Relaxed structures from a DFT study of interstitial H near the interface of amorphous Al2O3 on amorphous InGaZnO4

They can include metastable forms and reference structures, such as a clean host or a free molecule. Learned potentials proposed many of the starting structures, and made any amorphous part.

A periodic cell (Al52Ga20HIn20O158Zn20, net moment 1 μB), relaxed in HSE06:
271
Lattice="11 0 0 0 11 0 0 0 25.6374" pbc="T T T"
O 7.621 9.47 0.133
O 0.182 9.91 0.156
In 2.672 4.081 0.493
Zn 3.541 0.628 0.633
Zn 6.886 0.168 0.65
Ga 8.191 3.387 0.661
O 5.587 7.576 0.743
O 6.249 3.112 1.124
O 8.916 5.059 1.113
In 10.908 6.085 1.118
In 3.436 7.739 1.094
O 1.289 7.765 1.095
In 9.387 9.035 1.058
O 3.742 5.608 1.394
Ga 5.587 5.856 1.425
O 3.135 2.31 1.621
Zn 0.099 2.839 1.629
O 3.275 9.905 1.592
O 0.485 0.862 1.72
O 9.222 2.416 1.843
Zn 1.38 9.827 1.785
O 0.913 4.486 2.186
O 5.798 0.286 2.321
O 9.634 7.436 2.508
O 8.79 10.493 2.526
Ga 5.882 2.1 2.578
Zn 8.428 5.747 2.925
Ga 10.331 0.326 3.055
O 6.378 5.783 3.122
O 4.319 7.783 3.109
Ga 2.905 2.063 3.427
O 0.363 9.717 3.482
In 4.276 9.929 3.467
Zn 8.914 2.835 3.71
O 1.098 6.728 3.695
O 7.191 2.032 3.875
O 4.667 2.712 3.857
Ga 10.75 7.954 3.938
Ga 1.378 4.892 3.964
O 2.91 0.391 4.127
Zn 5.028 4.724 4.148
In 7.43 10.909 4.225
O 1.666 3.022 4.336
O 9.26 4.593 4.306
Zn 2.904 7.155 4.267
O 10.164 1.42 4.534
In 6.038 7.458 4.49
O 5.989 9.495 4.524
O 3.221 5.209 4.603
Zn 1.583 10.189 4.994
O 7.9 6.998 5.223
O 2.96 8.861 5.158
Ga 5.739 2.402 5.536
O 6.21 4.198 5.612
O 8.779 10.085 5.601
Zn 0.18 2.936 5.688
O 10.662 8.097 5.737
O 0.863 4.901 5.876
O 6.637 0.912 6.023
In 8.275 5.082 6.035
O 5.012 6.84 6.211
In 2.796 4.053 6.394
In 9.81 0.546 6.575
O 4.141 2.33 6.567
Zn 0.32 6.537 6.725
In 8.752 8.271 6.723
O 0.858 10.744 6.731
In 3.827 8.32 6.976
Zn 2.762 0.93 7.098
O 9.75 2.617 7.052
O 1.511 2.538 7.193
O 4.174 10.404 7.332
Zn 5.647 5.405 7.454
O 9.482 6.297 7.455
O 1.753 7.692 7.633
In 6.386 10.826 7.727
O 7.457 4.472 7.851
O 7.081 8.839 7.889
Ga 0.836 9.307 7.911
O 3.989 4.491 8.027
O 8.455 0.438 8.227
In 8.086 2.574 8.522
Ga 4.404 2.719 8.564
O 10.135 9.021 8.593
O 6.078 1.913 8.666
In 0.254 3.027 8.815
O 3.325 1.183 9.115
Zn 8.615 5.508 9.074
O 4.195 8.347 9.072
Ga 3.887 10.238 9.224
O 5.9 6.121 9.326
O 1.968 9.773 9.354
O 10.959 1.087 9.515
Zn 2.252 7.616 9.613
O 9.46 3.78 9.66
In 6.286 8.146 9.684
O 5.682 10.421 9.843
O 1.669 3.903 10.02
In 9.347 -0.001 10.095
Zn 1.657 0.521 10.124
Ga 9.988 7.917 10.128
O 8.335 7.064 10.245
O 4.514 3.428 10.392
Ga 4.687 5.286 10.4
O 0.486 6.943 10.41
Zn 6.099 1.301 10.574
O 8.049 1.556 10.627
O 3.203 6.419 10.784
Ga 2.858 3.019 11.197
O 9.75 9.38 11.297
In 1.196 5.335 11.61
O 2.166 1.411 11.705
In 9.19 2.882 11.745
O 3.381 9.358 11.853
Zn 7.531 6.284 11.979
Ga 4.216 7.515 11.994
O 5.891 8.478 11.954
O 5.427 5.934 12.057
O 5.222 1.229 12.258
O 10.948 3.704 12.265
O 8.095 4.53 12.399
Zn 4.998 10.334 12.388
O 2.832 4.252 12.525
O 10.117 1.075 12.742
Ga 0.937 1.26 13.049
Ga 9.792 8.931 13.099
O 8.293 7.761 13.21
Ga 2.281 9.113 13.335
Zn 4.343 4.886 13.445
O 0.537 8.278 13.422
O 3.248 7.357 13.519
O 0.6 5.619 13.648
Ga 5.932 2.035 13.704
O 7.784 2.184 13.778
Ga 6.684 8.438 13.766
O 1.523 10.746 13.913
O 5.87 3.836 14.035
Al 0.067 4.003 14.054
Al 7.748 4.057 14.059
O 6.242 10.186 14.065
O 0.999 2.525 14.324
O 9.483 9.939 14.582
Al 0.646 6.986 14.654
In 9.301 1.062 14.77
O 9.441 3.822 14.825
O 7.465 5.577 15.03
O 3.103 9.229 15.112
O 5.735 7.599 15.209
O 4.121 5.694 15.343
Al 3.636 7.503 15.326
O 5.316 1.444 15.381
O 10.195 7.239 15.602
Al 1.935 10.434 15.654
Al 6.182 10.924 15.667
O 3.071 3.399 15.826
Al 5.825 5.674 15.81
O 1.97 6.772 15.751
Al 8.634 6.489 16.045
Al 9.819 8.975 16.045
Al 1.4 2.521 16.071
O 0.668 4.263 16.083
Al 2.449 5.045 16.077
O 7.824 0.303 16.205
O 2.232 0.997 16.302
O 8.177 8.245 16.341
O 10.522 1.872 16.427
Al 4.59 2.756 16.409
O 0.451 9.664 16.365
Al 9.823 3.571 16.643
O 5.741 4.094 16.773
O 5.521 9.741 16.779
Al 6.5 8.206 16.908
O 8.076 2.802 17.205
O 8.932 5.138 17.177
O 6.66 6.378 17.34
O 3.956 7.654 17.279
Al 7.291 4.316 17.589
O 2.707 10.156 17.678
Al 7.894 1.152 17.751
O 2.524 5.205 17.843
Al 4.17 9.304 17.814
O 4.27 1.922 17.913
O 1.524 2.574 18.05
Al 2.614 1.046 18.13
Al 0.967 9.575 18.075
Al 2.72 6.87 18.315
O 10.311 3.504 18.477
O 1.361 7.939 18.541
O 10.176 9.082 18.545
O 6.475 0.534 18.613
Al 10.879 1.793 18.641
Al 1.153 4.304 18.615
O 9.317 0.816 18.732
O 6.732 8.482 18.682
O 0.85 0.204 18.817
O 0.113 5.738 18.863
Al 7.199 6.776 19.117
Al 9.462 5.032 19.201
O 7.466 4.718 19.299
O 8.934 6.812 19.32
Al 10.686 7.423 19.255
Al 5.09 1.488 19.44
O 4.536 9.333 19.592
Al 9.47 10.301 19.624
Al 6.368 9.953 19.746
O 3.314 0.865 19.866
O 3.446 6.737 19.927
O 1.907 4.247 20.31
O 5.917 6.365 20.284
O 0.456 1.922 20.444
O 5.938 2.788 20.412
O 7.978 10.168 20.46
Al 0.963 0.196 20.7
Al 6.144 4.599 20.703
Al 4.833 7.759 20.689
O 5.546 0.324 20.832
O 2.039 9.738 20.813
O 9.813 4.668 20.924
Al 3.731 10.44 20.917
O 0.103 7.456 20.974
Al 2.955 5.479 21.053
O 10.423 10.375 21.056
Al 1.327 3.017 21.448
O 6.207 8.744 21.396
O 4.382 4.584 21.67
Al 1.643 8.164 21.739
Al 6.584 1.624 21.751
Al 0.073 5.771 21.808
O 3.619 8.267 21.966
O 1.844 6.313 22.136
Al 7.573 9.605 22.082
O 8.213 2.324 22.151
O 7.198 4.892 22.159
Al 8.852 4.177 22.333
O 1.002 0.433 22.504
O 2.699 2.439 22.485
O 0.575 4.046 22.627
O 3.845 10.926 22.721
Al 10.581 10.218 22.832
O 6.977 0.089 22.929
Al 4.144 3.342 22.916
O 9.019 9.04 22.948
O 9.777 5.949 23.044
O 5.572 2.299 23.08
O 0.712 8.827 23.241
Al 2.456 0.84 23.275
Al 6.545 5.779 23.533
Al 4.113 7.975 23.613
O 5.024 6.519 23.663
Al 9.245 7.441 23.735
Al 5.349 10.889 23.662
Al 8.774 1.766 23.761
O 9.372 3.495 23.992
O 9.996 0.51 24.082
O 7.546 7.111 24.199
O 5.362 9.181 24.158
Al 0.09 3.899 24.285
O 4.1 3.449 24.699
O 6.67 4.369 24.673
O 2.783 8.126 24.735
O 2.126 0.552 24.941
Al 5.796 2.611 24.936
Al 0.979 8.4 24.983
O 7.631 1.878 25.137
Al 6.532 8.268 25.111
O 5.228 0.816 25.198
O 1 5.085 25.221
O 10.209 7.608 25.224
O 0.457 2.528 25.329
Al 0.395 0.724 25.421
H 6.353 4.79 25.507

A periodic cell (Al104Ga40HIn40O316Zn40, charge +1), relaxed in HSE06:
541
Lattice="11 11 0 -11 11 0 0 0 25.6374" pbc="T T T"
O -3.415 9.454 0.203
O 7.568 9.456 0.221
O 0.256 9.906 0.226
O 0.262 20.895 0.23
Ga -2.709 3.74 0.305
Ga -2.701 14.75 0.306
In 2.583 3.903 0.488
In 2.579 14.953 0.489
O -5.299 7.19 0.632
O 5.665 7.173 0.603
Zn -4.092 11.21 0.658
Zn 6.907 11.221 0.661
Zn -7.454 11.517 0.663
Zn 3.536 11.541 0.669
O -1.985 5.312 1.047
In -1.597 9.063 1.05
In -1.599 20.062 1.048
In -0.024 6.122 1.107
In -7.423 7.516 1.061
In 3.559 7.499 1.071
O 1.382 7.713 1.109
Ga -5.328 16.292 1.062
O -2.036 16.326 1.076
Ga 5.683 16.308 1.064
O 1.385 18.694 1.104
O -5.176 14.214 1.167
O 5.829 14.215 1.166
In -0.056 17.124 1.151
O 3.818 5.377 1.259
O 3.834 16.396 1.279
O -1.939 2.679 1.62
Zn -0.031 2.871 1.647
O -7.668 9.789 1.582
O 3.333 9.788 1.559
O -7.934 13.18 1.634
O 3.047 13.205 1.629
O -1.917 13.681 1.61
Zn -0.009 13.877 1.624
O 0.373 0.945 1.73
O 0.386 11.944 1.727
Zn -9.546 9.619 1.826
Zn 1.457 9.655 1.829
O 0.94 4.468 2.128
O 0.919 15.467 2.18
O -5.204 11.273 2.314
O 5.788 11.277 2.31
O -1.341 7.514 2.499
O 8.794 10.55 2.475
O -2.203 10.553 2.476
O -1.344 18.521 2.518
Ga -5.202 13.092 2.561
Ga 5.797 13.096 2.56
O -4.609 5.559 2.843
O -4.633 16.562 2.844
Zn -2.549 5.784 2.903
Zn -2.568 16.79 2.937
O -6.701 7.69 3.07
O 4.286 7.685 3.065
Ga -0.64 11.279 3.087
Ga 10.359 11.269 3.088
In 4.263 9.865 3.449
Ga -8.16 13.003 3.434
Ga 2.837 13.013 3.429
Zn -2.164 2.845 3.534
O 0.399 9.706 3.481
In -6.732 9.867 3.465
Zn -2.155 13.847 3.52
O 0.405 20.708 3.49
O 1.071 6.694 3.679
O 1.074 17.708 3.7
O -3.842 13.034 3.803
O 7.151 13.031 3.806
Ga 1.359 4.856 3.939
Ga -0.252 7.949 3.934
O -6.405 13.651 3.88
O 4.592 13.655 3.875
Ga -0.252 18.957 3.949
Zn -5.996 15.658 3.981
Zn 5.002 15.667 3.971
Ga 1.356 15.865 3.964
In -3.621 10.899 4.137
In 7.373 10.896 4.13
O -8.101 11.333 4.127
O 2.887 11.328 4.094
O -1.702 4.546 4.247
O 1.6 2.991 4.313
Zn 2.884 7.096 4.273
In -4.983 7.324 4.288
In 6.007 7.319 4.284
O -1.703 15.539 4.261
Zn 2.892 18.102 4.27
O -4.975 9.381 4.405
O 6.018 9.375 4.392
O 1.634 13.997 4.36
O -0.901 1.44 4.479
O -0.891 12.446 4.481
O 3.212 5.155 4.552
O 3.216 16.166 4.558
O -3.107 6.908 5.011
Zn -9.393 10.163 5.038
Zn 1.603 10.163 5.027
O -3.115 17.889 4.999
O -8.028 8.819 5.127
O 2.967 8.817 5.116
O -2.249 10.071 5.506
O 8.74 10.061 5.496
Ga -5.306 13.394 5.508
Ga 5.692 13.396 5.502
O -4.825 15.193 5.523
O 6.172 15.196 5.513
Zn 0.13 2.957 5.671
O -0.373 8.098 5.724
Zn 0.125 13.962 5.675
O -0.381 19.105 5.739
O 0.864 4.908 5.868
In -2.761 5.013 5.942
O -4.436 11.867 5.938
O 6.562 11.867 5.933
O 0.86 15.913 5.882
In -2.757 15.997 5.956
O -5.951 6.836 6.121
O 5.042 6.83 6.116
In 2.787 4.048 6.384
In 2.788 15.035 6.373
In -1.23 11.541 6.491
In 9.767 11.531 6.477
In -2.34 8.231 6.574
O -6.87 13.327 6.586
O 4.13 13.318 6.583
In -2.356 19.22 6.559
Zn 0.28 6.537 6.712
O -10.185 10.733 6.726
O 0.825 10.737 6.719
Zn 0.279 17.543 6.723
In -7.131 8.3 6.936
In 3.864 8.296 6.927
O -1.266 2.592 7.028
O -1.275 13.603 7.031
Zn -8.263 11.944 7.124
Zn 2.731 11.941 7.116
O 1.491 2.538 7.178
O 1.487 13.54 7.19
O -6.857 10.399 7.302
O 4.147 10.391 7.287
Zn -5.371 5.399 7.384
O -1.605 6.304 7.363
Zn -5.366 16.402 7.39
O -1.613 17.307 7.364
O 1.732 7.699 7.604
O 1.725 18.703 7.618
In -4.629 10.82 7.675
In 6.367 10.813 7.662
O -3.574 4.435 7.771
O -3.942 8.816 7.808
O 7.055 8.809 7.8
O -3.573 15.439 7.789
Ga 0.822 9.312 7.918
Ga 0.82 20.317 7.934
O 3.991 4.501 8.004
O 3.988 15.493 8
O 8.435 11.419 8.136
O -2.559 11.424 8.154
In -2.912 13.562 8.511
In 8.084 13.554 8.486
O -0.868 9.054 8.633
O -4.916 12.89 8.648
Ga -6.582 13.723 8.555
Ga 4.412 13.72 8.56
O 6.082 12.89 8.651
O -0.865 20.07 8.67
In 0.246 3.014 8.816
In 0.246 14.025 8.819
Zn -2.447 5.507 9.002
O -6.803 8.332 9.028
O 4.196 8.328 9.022
Zn -2.443 16.519 9.014
O -7.667 12.18 9.129
O 3.337 12.166 9.112
Ga -7.115 10.229 9.195
Ga 3.886 10.224 9.18
O -5.086 6.111 9.279
O 5.916 6.119 9.283
O 1.976 9.773 9.349
O -9.023 9.778 9.361
O -0.029 1.096 9.569
O -1.575 3.779 9.618
Zn 2.262 7.609 9.575
In -4.707 8.139 9.641
In 6.295 8.144 9.642
O -0.028 12.096 9.551
O -1.559 14.797 9.633
Zn 2.254 18.598 9.583
O -5.3 10.387 9.787
O 5.701 10.377 9.774
O 1.687 3.899 9.994
In -1.631 10.933 9.99
In 9.373 10.908 9.961
O 1.664 14.903 10.025
Ga -1.013 7.902 10.13
Zn 1.674 11.518 10.147
O -2.669 7.05 10.219
Zn -9.332 11.51 10.177
O -2.672 18.063 10.23
Ga -1.013 18.911 10.168
Ga 4.706 5.299 10.38
O 0.494 6.933 10.389
O -6.467 14.441 10.368
O 4.511 14.44 10.374
Ga 4.699 16.298 10.375
O 0.488 17.932 10.407
Zn 6.141 12.227 10.545
Zn -4.86 12.245 10.554
O -2.908 12.508 10.59
O 8.092 12.472 10.587
O 3.219 6.437 10.772
O 3.221 17.436 10.773
Ga 2.881 3.02 11.17
Ga 2.864 14.032 11.198
O -1.248 9.368 11.295
O -1.254 20.383 11.326
In 1.237 5.345 11.579
In 1.191 16.334 11.614
In -1.828 2.832 11.711
O -8.821 12.436 11.742
O 2.184 12.421 11.726
In -1.806 13.853 11.735
O -7.621 9.377 11.866
O 3.384 9.363 11.875
O -5.553 5.937 12.033
O 5.441 5.94 12.04
Zn -3.459 6.264 11.963
Ga -6.778 7.527 11.99
Ga 4.226 7.524 12
O -5.109 8.49 11.953
O 5.893 8.491 11.964
Zn -3.455 17.276 11.978
O -0.069 3.72 12.166
O -5.744 12.222 12.24
O 5.278 12.213 12.238
O -0.061 14.708 12.265
O -2.865 4.518 12.412
Zn -6.004 10.336 12.415
Zn 4.995 10.334 12.426
O -2.892 15.519 12.402
O 2.857 4.263 12.494
O 2.844 15.274 12.522
O -0.843 1.152 12.843
O -0.868 12.098 12.792
Ga 0.98 1.311 13.119
Ga -1.201 8.919 13.087
Ga 0.954 12.269 13.073
Ga -1.208 19.937 13.122
O -2.701 7.748 13.207
O -2.703 18.755 13.223
Zn 4.351 4.899 13.447
O 0.552 8.259 13.426
Ga -8.71 9.132 13.356
Ga 2.286 9.114 13.355
Zn 4.36 15.904 13.447
O 0.548 19.296 13.448
O 3.267 7.35 13.535
O 3.275 18.373 13.53
O 0.643 5.579 13.663
Ga -5.064 13.039 13.699
Ga 5.958 13.04 13.691
O 0.592 16.626 13.656
Ga -4.311 8.434 13.759
Ga 6.687 8.438 13.774
O -3.215 13.186 13.786
O 7.809 13.203 13.812
Al -0.001 3.992 13.909
O 1.528 10.747 13.94
O -9.453 10.779 13.952
O -5.129 14.841 14.035
O 5.881 14.839 14.021
Al -3.238 4.068 14.075
O -4.752 10.182 14.076
O 6.245 10.186 14.088
Al 0.058 15.007 14.05
Al -3.246 15.058 14.065
O 1.012 13.546 14.341
O 1.017 2.64 14.368
O -1.503 9.935 14.567
O 9.484 9.933 14.612
Al 0.683 6.959 14.65
Al 0.649 17.991 14.667
In -1.694 12.069 14.785
In 9.309 12.055 14.81
O -1.554 14.817 14.848
O -1.513 3.885 14.858
O -3.525 16.58 15.046
O -3.523 5.58 15.057
O -7.882 9.243 15.128
O 3.099 9.221 15.138
O -5.228 7.614 15.238
O 5.74 7.61 15.232
Al -7.353 7.517 15.341
Al 3.656 7.505 15.345
O 4.142 5.699 15.373
O -5.681 12.445 15.381
O 5.328 12.459 15.37
O 4.141 16.715 15.358
O -0.78 7.223 15.575
O -0.799 18.239 15.624
Al -9.043 10.446 15.69
Al 1.945 10.44 15.682
Al -4.811 10.926 15.673
Al 6.184 10.937 15.683
Al -5.16 5.721 15.844
O 1.988 6.761 15.777
O 3.084 14.421 15.835
Al -5.157 16.679 15.836
O 1.98 17.783 15.757
O 3.082 3.41 15.877
Al -1.148 8.959 15.998
Al 1.403 2.546 16.128
Al -2.333 6.484 16.051
Al 1.419 13.542 16.084
O 0.675 15.277 16.118
Al 2.461 16.063 16.098
Al -2.363 17.495 16.069
Al -1.17 19.973 16.077
Al 2.505 5.06 16.153
O -3.168 11.31 16.216
O 7.824 11.317 16.231
O -8.763 12.017 16.331
O 2.247 12.012 16.312
O -0.47 1.887 16.443
O 0.717 4.275 16.422
O -2.765 8.242 16.385
O 8.185 8.248 16.38
O 0.452 9.665 16.405
Al -6.393 13.752 16.429
Al 4.618 13.787 16.392
O 0.468 20.666 16.387
O -0.462 12.878 16.467
Al -1.16 3.585 16.686
Al -1.165 14.582 16.663
O -5.448 9.748 16.809
O 5.53 9.76 16.809
O -5.24 15.091 16.787
O 5.757 15.127 16.781
Al -4.447 8.228 16.948
Al 6.502 8.216 16.936
O -2.062 5.159 17.22
O 8.076 13.822 17.233
O -2.074 16.141 17.204
O -7.038 7.67 17.299
O 3.981 7.669 17.331
O -2.912 13.797 17.251
O -4.323 6.407 17.385
O -4.346 17.39 17.369
Al -3.708 4.341 17.622
Al -3.707 15.306 17.627
O -8.27 10.167 17.697
O 2.728 10.181 17.702
Al -6.803 9.315 17.844
Al -3.09 12.141 17.774
Al 7.91 12.166 17.774
O 2.604 5.22 17.927
Al 4.187 9.324 17.857
O -6.692 12.921 17.941
O 4.32 12.955 17.901
O 2.526 16.224 17.868
O 1.541 2.547 18.131
Al 0.985 9.591 18.113
Al 2.651 12.086 18.131
O 1.546 13.593 18.061
Al 0.98 20.577 18.094
Al -8.36 12.051 18.165
Al 2.736 17.886 18.34
Al 2.763 6.885 18.38
O -0.713 3.49 18.53
Al 1.095 4.326 18.466
O -0.678 14.518 18.496
O 1.418 7.964 18.598
O 6.497 11.546 18.649
Al -0.111 12.797 18.615
Al 1.145 15.319 18.623
O 1.374 18.95 18.582
O -0.821 20.085 18.56
Al -0.111 1.786 18.691
O -4.216 8.508 18.728
O 6.713 8.492 18.723
O -0.755 9.073 18.669
O -4.497 11.525 18.656
O -1.662 11.796 18.749
O 0.09 5.76 18.832
O 0.877 11.226 18.842
O 9.323 11.805 18.76
O -10.14 11.184 18.857
O 0.107 16.756 18.883
Al -3.81 17.78 19.147
Al -1.547 5.049 19.214
Al -3.76 6.799 19.174
Al -1.544 16.052 19.21
O -3.524 4.758 19.334
Al -0.246 7.421 19.317
O -3.543 15.743 19.334
O -2.072 17.832 19.338
Al -0.314 18.438 19.28
O -2.024 6.845 19.446
Al 5.141 12.549 19.44
Al -5.867 12.493 19.475
O -6.436 9.342 19.628
O 4.535 9.362 19.652
Al -1.511 10.304 19.676
Al 9.471 10.29 19.655
Al -4.603 9.966 19.802
Al 6.372 9.973 19.777
O -7.646 11.875 19.895
O 3.371 11.957 19.86
O 3.473 17.745 19.947
O 3.42 6.738 20.029
O 1.866 15.264 20.34
O 1.742 4.32 20.371
O -5.035 6.397 20.357
O 5.929 6.385 20.353
O 0.43 12.947 20.442
O -4.985 13.783 20.449
O 6.002 13.818 20.448
O 0.423 1.879 20.475
O 7.978 10.142 20.505
O -2.994 10.197 20.532
Al -6.146 7.766 20.737
Al -10.045 11.167 20.733
Al 0.95 11.255 20.721
Al 4.827 7.765 20.774
O 2.102 9.868 20.843
Al -4.823 15.607 20.774
Al 6.159 15.637 20.785
O -1.242 4.669 20.938
O -8.936 9.747 20.86
Al -7.244 10.455 20.948
Al 3.795 10.575 20.916
O -5.422 11.342 20.888
O 5.571 11.374 20.868
O -1.232 15.708 20.939
Al 2.984 5.382 21.031
O 0.403 7.308 21.027
O 0.101 18.47 21.006
O -0.53 10.344 21.101
Al 2.951 16.482 21.05
O -0.578 21.347 21.094
Al 1.274 2.982 21.456
O -4.785 8.782 21.45
O 6.153 8.793 21.493
Al 1.291 14.024 21.469
O 4.389 4.497 21.603
O 4.378 15.578 21.631
Al 0.066 5.643 21.798
Al 1.697 8.379 21.764
Al -4.38 12.645 21.806
Al 6.589 12.671 21.811
Al 0.054 16.782 21.807
Al 1.659 19.164 21.773
O 3.53 8.209 22.035
O -7.375 8.251 22.001
Al -3.404 9.613 22.143
Al 7.573 9.61 22.136
O -2.729 13.341 22.25
O 8.257 13.324 22.248
O 1.828 17.285 22.151
O -3.808 4.843 22.305
O -3.815 15.846 22.299
Al -2.142 4.146 22.381
O 1.926 5.983 22.421
Al -2.123 15.202 22.391
O -10.018 11.439 22.544
O 0.976 11.512 22.538
O -8.332 13.444 22.482
O 2.686 13.468 22.49
O 0.369 3.892 22.639
O 0.431 14.986 22.637
O 3.859 10.95 22.742
O -7.14 10.936 22.755
Al -0.408 10.277 22.891
Al -6.848 14.301 22.891
Al 4.141 14.375 22.908
Al -0.409 21.22 22.88
O -1.925 9.062 22.977
O 9.036 9.067 22.994
O -3.993 11.098 23.012
O 6.981 11.104 23.002
O -1.172 5.938 23.065
O -5.385 13.351 23.12
O 5.602 13.396 23.12
O -1.226 16.934 23.081
O 0.786 8.905 23.265
Al -8.55 11.836 23.301
Al 2.457 11.872 23.302
O 0.75 19.837 23.274
H 2.036 5.755 23.357
O 5.015 6.442 23.529
O -5.954 6.455 23.599
Al -6.847 7.917 23.628
Al 4.148 7.915 23.641
Al -4.415 5.75 23.709
Al -1.709 7.445 23.745
Al -5.646 10.844 23.717
Al 5.34 10.839 23.724
Al -4.437 16.75 23.699
Al -1.733 18.452 23.76
Al -2.31 12.728 23.872
Al 8.675 12.693 23.87
O -1.713 3.527 24.204
O -3.403 7.15 24.179
O -5.626 9.133 24.228
O 5.345 9.132 24.247
O -1.022 11.53 24.186
O 9.978 11.518 24.187
O -1.692 14.541 24.203
O -3.438 18.156 24.18
Al 0.069 3.885 24.338
Al 0.095 14.92 24.328
O 2.804 7.985 24.742
O -6.946 14.455 24.652
O 4.053 14.474 24.674
O 2.834 19.052 24.756
Al 1.037 8.415 25.012
O -8.869 11.538 24.963
O 2.133 11.515 24.953
Al -5.286 13.635 25.019
Al 5.7 13.638 25.02
Al 1.039 19.38 25.006
O -4.307 4.609 25.105
O 1.05 5.118 25.119
O -4.326 15.604 25.091
O -0.711 7.656 25.197
Al -4.44 8.21 25.172
Al 6.549 8.216 25.187
O -5.807 11.802 25.216
O 5.178 11.808 25.209
O 7.486 12.941 25.179
O -3.503 12.958 25.181
O 0.992 16.12 25.22
O -0.747 18.653 25.224
O 0.57 13.557 25.33
O 0.559 2.559 25.359
Al 0.424 0.725 25.504
Al 0.43 11.739 25.499
